Relaxed point defects in CdGa2O4 (Fd-3m)

Each is one defect in a periodic cell, named by the atoms that it adds and removes. Nearby atoms may have rearranged, and its site needn't be the most stable one. Unless it was free, the lattice is the bulk crystal's, which may come from another functional.

Ga in place of one O atom (Cd12Ga25O47, charge +4, atomic moments summing to 0.6 μB), loosely relaxed in r2SCAN:
84
Lattice="-8.6135 -4.3067 4.3067 -4.3067 4.3067 8.6135 -4.3067 8.6135 -4.3067" pbc="T T T"
Ga -4.295 6.308 -2.236
O -6.236 6.618 -2.096
Ga -6.501 8.565 -2.124
O -4.432 6.718 -0.348
O -6.281 8.438 -0.17
O -10.402 4.071 -0.137
Ga -6.409 6.461 -0.064
Ga -2.199 2.17 0.015
Ga -8.47 4.268 0.02
O -6.488 4.481 0.175
O -8.368 6.276 0.16
O -4.124 2.031 0.279
Cd -12.249 4.694 0.355
Cd -7.477 9.688 1.082
Cd -7.503 1.068 1.182
O -10.915 1.955 1.985
O -8.349 4.458 2.017
O -6.444 6.306 1.974
O -4.124 0.203 2.073
O -2.105 2.061 2.097
Ga -8.356 6.42 2.111
Ga -10.751 -0.028 2.168
Ga -6.355 4.316 2.18
O -8.809 8.347 2.212
Ga -4.309 2.159 2.259
O -13.09 4.497 2.301
Ga -13.048 6.451 2.34
O -8.758 -0.187 2.391
O -6.269 2.348 2.359
O -4.312 4.164 2.396
Cd -9.679 3.249 3.186
Cd -5.341 -1.071 3.332
Cd -5.272 7.556 3.26
O -8.816 6.539 4.014
O -10.581 8.377 4.048
O -10.625 -0.135 4.239
O -4.473 2.33 4.247
O -6.278 4.176 4.204
O -12.721 6.356 4.225
Ga -8.575 8.557 4.245
Ga -8.599 0.017 4.324
Ga -6.485 2.19 4.317
Ga -12.898 4.335 4.311
O -8.809 -1.996 4.411
Ga -10.737 6.433 4.408
O -8.416 10.627 4.417
O -6.625 0.2 4.48
Ga -4.321 4.31 4.467
O -10.899 4.456 4.483
O -6.609 8.717 4.451
O -8.522 1.981 4.56
Cd -12.016 1.213 5.237
Cd -11.818 9.649 5.297
Cd -7.532 5.453 5.375
O -8.451 8.675 6.244
O -6.747 1.973 6.333
O -12.763 4.511 6.255
O -10.936 6.327 6.297
O -8.373 -0.28 6.352
Ga -6.427 0.086 6.43
Ga -8.654 2.372 6.478
Ga -10.796 4.332 6.5
O -4.124 4.477 6.515
Ga -12.896 6.481 6.499
Ga -14.932 8.601 6.499
O -14.848 6.593 6.624
O -12.96 8.443 6.623
O -10.635 2.255 6.655
O -8.803 4.271 6.66
O -6.276 6.607 6.685
Cd -10.459 -0.122 6.969
Cd -5.525 3.152 7.526
Cd -9.656 7.482 7.563
O -8.777 2.346 8.465
O -10.623 4.164 8.488
O -12.971 6.563 8.474
Ga -14.949 6.377 8.607
Ga -8.632 4.354 8.682
Ga -10.774 2.223 8.767
O -6.61 4.488 8.819
O -10.943 0.192 8.935
O -12.762 1.996 8.865
O -10.91 2.013 10.735
Ga -12.902 2.167 10.804

Ga in place of one O atom (Cd12Ga25O47, charge -2, atomic moments summing to 0.7 μB), loosely relaxed in r2SCAN:
84
Lattice="-8.6135 -4.3067 4.3067 -4.3067 4.3067 8.6135 -4.3067 8.6135 -4.3067" pbc="T T T"
Ga -4.324 6.46 -2.11
Ga -6.498 8.592 -2.097
O -6.323 6.598 -1.986
O -10.538 4.111 -0.201
O -4.48 6.591 -0.109
O -6.335 8.432 -0.106
Ga -2.187 2.174 -0.018
Ga -8.559 4.301 0.002
Ga -6.436 6.44 -0.015
O -6.537 4.457 0.125
O -8.368 6.277 0.107
O -4.145 1.972 0.178
Cd -12.296 4.959 0.664
Cd -7.525 1.105 1.15
Cd -7.52 9.739 1.069
O -10.936 2.029 2.019
O -2.308 1.996 2.016
O -8.308 4.392 1.962
O -6.548 6.296 1.998
Ga -10.91 6.39 2.048
O -4.164 0.127 2.05
Ga -6.37 4.317 2.111
O -8.844 -0.135 2.241
Ga -4.273 2.151 2.182
O -6.231 2.366 2.244
Ga -8.479 6.481 2.197
O -4.395 4.166 2.33
O -13.166 4.094 2.404
O -8.651 8.52 2.374
Cd -9.809 3.473 3.136
Cd -5.428 7.513 3.333
Cd -5.44 -1.101 3.376
O -8.865 -1.923 4.069
O -10.694 -0.133 4.102
O -6.268 4.179 4.141
Ga -8.696 0.101 4.239
O -6.761 0.347 4.176
Ga -6.547 2.238 4.213
O -4.479 2.32 4.158
O -8.671 6.664 4.224
O -10.557 8.501 4.22
Ga -4.27 4.284 4.325
Ga -8.623 8.651 4.312
O -8.558 2.169 4.393
Ga -12.958 4.289 4.391
Ga -10.746 6.414 4.427
O -6.628 8.823 4.483
O -8.454 10.717 4.495
O -12.874 6.253 4.592
O -11.008 4.321 4.659
Cd -11.794 1.117 5.408
Cd -7.552 5.317 5.403
Cd -11.849 9.689 5.387
O -8.71 0.32 6.181
O -6.689 2.008 6.225
O -8.472 8.812 6.312
Ga -6.493 0.081 6.363
Ga -8.707 2.215 6.408
O -4.149 4.449 6.355
O -12.821 4.455 6.431
O -10.935 6.28 6.366
Ga -6.499 8.637 6.447
Ga -12.951 6.44 6.52
Ga -15.034 8.596 6.457
Ga -10.838 4.288 6.58
O -6.359 6.624 6.584
O -13.043 8.438 6.622
O -10.679 2.332 6.727
O -8.8 4.163 6.678
O -14.926 6.612 6.651
Cd -9.558 -1.106 7.498
Cd -5.457 3.156 7.487
Cd -9.638 7.513 7.515
O -8.766 2.313 8.469
O -10.61 4.152 8.548
O -13.045 6.606 8.483
Ga -15.054 6.47 8.637
Ga -10.745 2.13 8.674
Ga -8.616 4.285 8.67
O -10.885 0.112 8.786
O -12.755 1.964 8.802
O -6.59 4.452 8.79
O -10.918 1.99 10.636
Ga -12.957 2.171 10.752

Ga in place of one Cd atom (Cd11Ga25O48, charge +1), relaxed in r2SCAN:
84
Lattice="-8.6135 -4.3067 4.3067 -4.3067 4.3067 8.6135 -4.3067 8.6135 -4.3067" pbc="T T T"
Ga -4.272 6.443 -2.175
O -6.245 6.651 -2.036
O -4.423 6.663 -0.209
O -6.255 8.488 -0.207
Ga -2.141 2.119 0.023
O -10.744 4.275 -0.016
Ga -8.613 4.337 0.014
Ga -6.437 6.475 -0.024
O -6.606 4.484 0.138
O -8.443 6.321 0.132
O -4.139 1.991 0.158
Cd -7.565 1.076 1.088
Ga -11.841 5.379 1.075
Cd -7.525 9.679 1.079
O -4.136 0.158 1.991
O -10.906 1.967 2.011
O -2.299 1.994 1.997
O -8.455 4.468 1.987
O -6.609 6.32 1.967
Ga -2.138 0.018 2.121
Ga -6.445 4.317 2.141
Ga -8.619 6.442 2.114
Ga -4.307 2.154 2.15
O -12.932 4.278 2.173
O -10.744 6.483 2.168
O -6.307 2.316 2.299
O -4.45 4.157 2.294
O -8.81 8.413 2.277
O -8.74 -0.215 2.354
Cd -5.379 -1.062 3.209
Cd -9.682 3.234 3.234
Cd -5.369 7.519 3.226
O -6.303 4.165 4.141
O -8.819 6.58 4.096
O -10.64 8.413 4.107
O -10.561 -0.215 4.175
O -4.459 2.306 4.15
O -8.631 -2.141 4.285
Ga -8.588 -0.012 4.327
Ga -6.462 2.164 4.298
Ga -12.9 4.338 4.302
Ga -4.306 4.306 4.298
Ga -10.799 6.443 4.303
Ga -8.62 8.579 4.296
O -6.613 0.154 4.454
O -8.459 1.992 4.458
O -10.927 4.469 4.462
O -12.782 6.321 4.472
O -6.617 8.737 4.47
O -8.458 10.58 4.458
Cd -11.827 1.076 5.35
Cd -7.537 5.404 5.378
Cd -11.836 9.68 5.391
O -8.461 0.154 6.302
O -6.622 1.993 6.293
O -4.152 4.449 6.31
O -12.778 4.483 6.31
O -10.947 6.32 6.309
O -8.446 8.735 6.299
Ga -6.484 -0.005 6.432
Ga -8.617 2.165 6.454
Ga -10.775 4.317 6.472
Ga -12.94 6.474 6.479
Ga -6.443 8.573 6.472
O -10.616 2.316 6.608
O -8.774 4.165 6.614
O -6.254 6.571 6.661
O -14.952 6.651 6.67
O -13.122 8.487 6.66
Cd -9.703 -1.063 7.536
Cd -5.387 3.206 7.528
Cd -9.689 7.519 7.549
O -8.766 2.305 8.457
O -10.622 4.156 8.466
O -13.124 6.663 8.492
Ga -10.767 2.153 8.607
Ga -8.617 4.306 8.612
Ga -15.092 6.448 8.644
O -10.926 0.157 8.776
O -12.76 1.992 8.776
O -6.605 4.45 8.761
O -10.919 1.994 10.616
Ga -10.793 0.018 10.772
Ga -12.894 2.118 10.773
